Relaxed structures: R-3m KNdTe2(10-11) on F-43m InP(110)

4 cells of KNdTe2(10-11) on 6 of InP(110), with [01-1-1] along [1-10]; the film is strained by +0.8% and −3.5% in the plane and +0.4% along its normal. The learned potential PET-MAD placed the film on the substrate, for up to three pairs of terminations. DFT then relaxed up to 6 Å on each side of the interface, with the rest of the substrate held and the rest of the film rigid, and the same atoms of each slab alone.

The strained slab of R-3m KNdTe2(10-11) alone (24 K, 24 Nd and 48 Te atoms), relaxed in r2SCAN+rVV10:
96
Lattice="-8.3241 0 0 -4.162 -17.658 0 0 0 38.4" pbc="T T F"
K -8.719 -9.591 7.368
K -6.636 -0.759 7.364
Te -7.928 -16.834 8.141
Te -5.849 -8.005 8.143
Te -7.009 -12.383 8.23
Te -4.928 -3.553 8.229
Nd -5.917 -14.947 9.505
Nd -4.873 -10.584 9.532
Nd -3.837 -6.117 9.505
Nd -2.791 -1.755 9.532
Te -3.363 -13.281 10.328
Te -2.283 -8.87 10.294
Te -1.282 -4.452 10.328
Te -0.201 -0.041 10.295
K -9.81 -16.137 11.124
K -7.73 -7.307 11.125
K -8.796 -11.793 11.208
K -6.715 -2.964 11.208
Te -6.978 -14.675 12.36
Te -5.945 -10.24 12.366
Te -4.897 -5.846 12.36
Te -3.864 -1.411 12.366
Nd -5.518 -17.342 13.291
Nd -4.477 -12.927 13.291
Nd -3.437 -8.513 13.291
Nd -2.396 -4.098 13.291
Te -11.397 -15.686 14.335
Te -10.357 -11.272 14.335
Te -9.316 -6.857 14.335
Te -8.276 -2.443 14.335
K -8.595 -14.12 15.266
K -7.554 -9.706 15.266
K -6.514 -5.291 15.266
K -5.473 -0.877 15.266
Te -6.827 -16.967 16.193
Te -5.787 -12.553 16.193
Te -4.746 -8.138 16.193
Te -3.706 -3.724 16.193
Nd -4.388 -15.307 17.236
Nd -3.348 -10.892 17.236
Nd -2.307 -6.478 17.236
Nd -1.266 -2.063 17.236
Te -10.268 -13.651 18.279
Te -9.227 -9.237 18.279
Te -8.187 -4.822 18.279
Te -7.146 -0.408 18.279
K -8.506 -16.5 19.21
K -7.465 -12.085 19.21
K -6.425 -7.671 19.21
K -5.384 -3.256 19.21
Te -5.697 -14.932 20.137
Te -4.657 -10.518 20.137
Te -3.616 -6.103 20.137
Te -2.576 -1.689 20.137
Nd -3.258 -13.272 21.18
Nd -2.218 -8.857 21.18
Nd -1.177 -4.443 21.18
Nd -0.137 -0.028 21.18
Te -10.178 -16.031 22.224
Te -9.138 -11.617 22.224
Te -8.098 -7.202 22.224
Te -7.057 -2.788 22.224
K -7.376 -14.465 23.155
K -6.336 -10.05 23.155
K -5.295 -5.636 23.155
K -4.255 -1.222 23.155
Te -5.608 -17.312 24.082
Te -4.568 -12.898 24.082
Te -3.527 -8.483 24.082
Te -2.487 -4.068 24.082
Nd -11.493 -15.651 25.124
Nd -10.453 -11.237 25.124
Nd -9.412 -6.822 25.124
Nd -8.372 -2.408 25.124
Te -8.972 -13.914 26.116
Te -7.917 -9.522 26.103
Te -6.891 -5.084 26.116
Te -5.836 -0.693 26.103
K -7.176 -16.783 27.218
K -5.095 -7.954 27.218
K -6.154 -12.426 27.275
K -4.073 -3.597 27.275
Te -4.285 -15.314 28.137
Te -2.204 -6.485 28.137
Te -3.282 -10.888 28.176
Te -1.201 -2.059 28.176
Nd -9.013 -9.178 29.004
Nd -6.932 -0.349 29.004
Nd -10.053 -13.64 29.057
Nd -7.972 -4.811 29.057
Te -8.882 -16.225 30.271
Te -7.942 -11.782 30.348
Te -6.801 -7.396 30.271
Te -5.861 -2.953 30.348
K -5.1 -10.177 31.1
K -3.019 -1.348 31.1
